Relaxed crystal structures

MgOsB4 (Pbam), relaxed in r2SCAN:
{"group": "Pbam", "cell": {"a": 5.857, "b": 11.214, "c": 3.457}, "sites": [["Mg", "4g", 0.1269, 0.1497, 0], ["Os", "4g", 0.1412, 0.41, 0], ["B", "4h", 0.2945, 0.3145, 0.5], ["B", "4h", 0.3664, 0.4718, 0.5], ["B", "4h", 0.3847, 0.0503, 0.5], ["B", "4h", 0.4807, 0.1955, 0.5]]}

W2B7 (P-3m1), relaxed in r2SCAN:
{"group": "P-3m1", "cell": {"a": 2.947, "c": 20.28}, "sites": [["W", "2d", "1/3", "2/3", 0.0949], ["W", "2d", "1/3", "2/3", 0.635], ["B", "2d", "1/3", "2/3", 0.9845], ["B", "2d", "1/3", "2/3", 0.8301], ["B", "2d", "1/3", "2/3", 0.2049], ["B", "2d", "1/3", "2/3", 0.7451], ["B", "2d", "1/3", "2/3", 0.29], ["B", "2d", "1/3", "2/3", 0.44], ["B", "2d", "1/3", "2/3", 0.5249]]}

Cr2MnB12 (Pnnm), relaxed in r2SCAN:
{"group": "Pnnm", "cell": {"a": 4.676, "b": 5.406, "c": 8.622}, "sites": [["Mn", "2a", 0, 0, 0], ["Cr", "4e", 0, 0, 0.3361], ["B", "4g", 0.1636, 0.6315, 0], ["B", "4g", 0.2281, 0.3172, 0], ["B", "8h", 0.1643, 0.6315, 0.3332], ["B", "8h", 0.2285, 0.3183, 0.3331]]}

Mo2B7 (P-3m1), relaxed in r2SCAN:
{"group": "P-3m1", "cell": {"a": 2.943, "c": 20.274}, "sites": [["Mo", "2d", "1/3", "2/3", 0.0948], ["Mo", "2d", "1/3", "2/3", 0.635], ["B", "2d", "1/3", "2/3", 0.9842], ["B", "2d", "1/3", "2/3", 0.8301], ["B", "2d", "1/3", "2/3", 0.2055], ["B", "2d", "1/3", "2/3", 0.7457], ["B", "2d", "1/3", "2/3", 0.2903], ["B", "2d", "1/3", "2/3", 0.4398], ["B", "2d", "1/3", "2/3", 0.5244]]}

W2ReB12 (Cmcm), relaxed in r2SCAN:
{"group": "Cmcm", "cell": {"a": 8.822, "b": 5.095, "c": 10.893}, "sites": [["Re", "4c", 0, 0.3335, 0.25], ["W", "8g", 0.3335, 0.3331, 0.25], ["B", "8f", 0, 0.6666, 0.3873], ["B", "16h", 0.3334, 0.6666, 0.3877], ["B", "8f", 0, 0.3342, 0.4553], ["B", "16h", 0.3338, 0.3329, 0.455]]}

W2AlB6 (R-3m), relaxed in r2SCAN:
{"group": "R-3m", "cell": {"a": 2.967, "c": 31.475}, "sites": [["Al", "3a", 0, 0, 0], ["W", "6c", 0, 0, 0.1068], ["B", "6c", 0, 0, 0.1765], ["B", "6c", 0, 0, 0.2811], ["B", "6c", 0, 0, 0.3854]]}

W2B7 (P321), relaxed in r2SCAN:
{"group": "P321", "cell": {"a": 5.227, "c": 9.913}, "sites": [["W", "2d", "1/3", "2/3", 0.0285], ["W", "2c", 0, 0, 0.3423], ["W", "2d", "1/3", "2/3", 0.6519], ["B", "6g", 0.3353, 0.0018, 0.1783], ["B", "6g", 0.6642, 0.0005, 0.1861], ["B", "3f", 0.3356, 0, 0.5], ["B", "3f", 0.6655, 0, 0.5], ["B", "3e", 0.1963, 0, 0]]}

W2B7 (P63/mmc), relaxed in r2SCAN:
{"group": "P6_3/mmc", "cell": {"a": 2.939, "c": 20.365}, "sites": [["W", "4f", "1/3", "2/3", 0.1344], ["B", "2c", "1/3", "2/3", 0.25], ["B", "4f", "1/3", "2/3", 0.79], ["B", "4f", "1/3", "2/3", 0.94], ["B", "4f", "1/3", "2/3", 0.0243]]}
